Relaxed structures from a DFT study of the aqueous oxidation of the Ge-Ge bond of Ge(GeH3)2(OH)-GeH3 (a cluster model of germanium) by HO2⁻; 3 further explicit waters

They can include metastable forms and fragments. Learned potentials proposed many of the starting structures.

The reactants' complex (4 Ge, 17 H and 6 O atoms, charge -1, singlet), relaxed in B3LYP-D4 in a continuum of water:
27
pbc="F F F"
O 0.328 1.023 0.354
Ge 0.568 -0.752 0.287
Ge 2.943 -1.186 -0.147
Ge -0.77 -1.706 -1.534
Ge -0.06 -1.735 2.442
O -2.767 0.817 1.034
O -1.8 1.791 1.496
O 2.422 2.289 1.32
O -0.336 2.043 -1.924
O -2.968 1.517 -1.585
H -0.915 1.458 1.059
H 3.239 -2.701 -0.231
H 3.394 -0.547 -1.481
H 3.836 -0.597 0.97
H -0.424 -1.044 -2.888
H -0.491 -3.22 -1.673
H -2.287 -1.53 -1.304
H 0.665 -1.012 3.601
H 0.337 -3.228 2.502
H -1.578 -1.643 2.71
H -2.901 1.074 0.081
H 3.096 1.603 1.44
H 1.622 1.792 0.955
H 0.029 1.468 -2.613
H -0.024 1.629 -1.042
H -2.01 1.71 -1.778
H -3.149 0.686 -2.051

The products' complex (4 Ge, 17 H and 6 O atoms, charge -1, singlet), relaxed in B3LYP-D4 in a continuum of water:
27
pbc="F F F"
O -1.185 0.978 0.86
Ge -0.053 0.784 -0.464
Ge 1.782 2.408 -0.332
Ge -1.214 0.594 -2.617
Ge 1.993 -1.648 -1.255
O 0.741 -0.879 -0.183
O -0.138 1.167 3.217
O -3.218 -0.615 0.774
O -1.355 -2.659 0.323
O 1.546 -0.945 2.484
H -0.576 1.108 2.295
H 2.577 2.483 -1.653
H 1.225 3.817 -0.032
H 2.76 2.022 0.799
H -0.217 0.35 -3.771
H -1.995 1.889 -2.927
H -2.216 -0.58 -2.59
H 2.642 -2.732 -0.382
H 1.267 -2.243 -2.473
H 2.995 -0.558 -1.674
H -0.828 0.903 3.843
H -2.437 0.045 0.789
H -3.708 -0.407 -0.035
H -0.58 -2.077 0.15
H -2.085 -2.017 0.474
H 1.288 -0.968 1.535
H 0.988 -0.22 2.848

An intermediate (4 Ge, 17 H and 6 O atoms, charge -1, singlet), relaxed in B3LYP-D4 in a continuum of water:
27
pbc="F F F"
O 1.874 -0.971 1.407
Ge 0.403 -0.11 0.366
Ge 1.193 -0.968 -1.783
Ge 1.046 2.141 1.069
Ge -1.288 -1.378 1.587
O -1.243 0.951 -0.689
O -2.214 0.029 -1.257
O -2.716 2.362 1.034
O 1.721 -3.625 1.132
O -0.298 2.365 -2.753
H -1.786 -0.258 -2.083
H 1.399 -2.5 -1.729
H 0.233 -0.672 -2.96
H 2.562 -0.338 -2.132
H 0.705 2.346 2.563
H 0.385 3.285 0.274
H 2.579 2.291 0.927
H -0.725 -1.833 2.953
H -2.559 -0.546 1.858
H -1.718 -2.652 0.825
H 2.736 -0.652 1.098
H -2.9 1.74 1.754
H -2.162 1.833 0.393
H 1.799 -2.633 1.232
H 1.497 -3.748 0.198
H -0.647 1.846 -1.974
H 0.125 1.696 -3.311
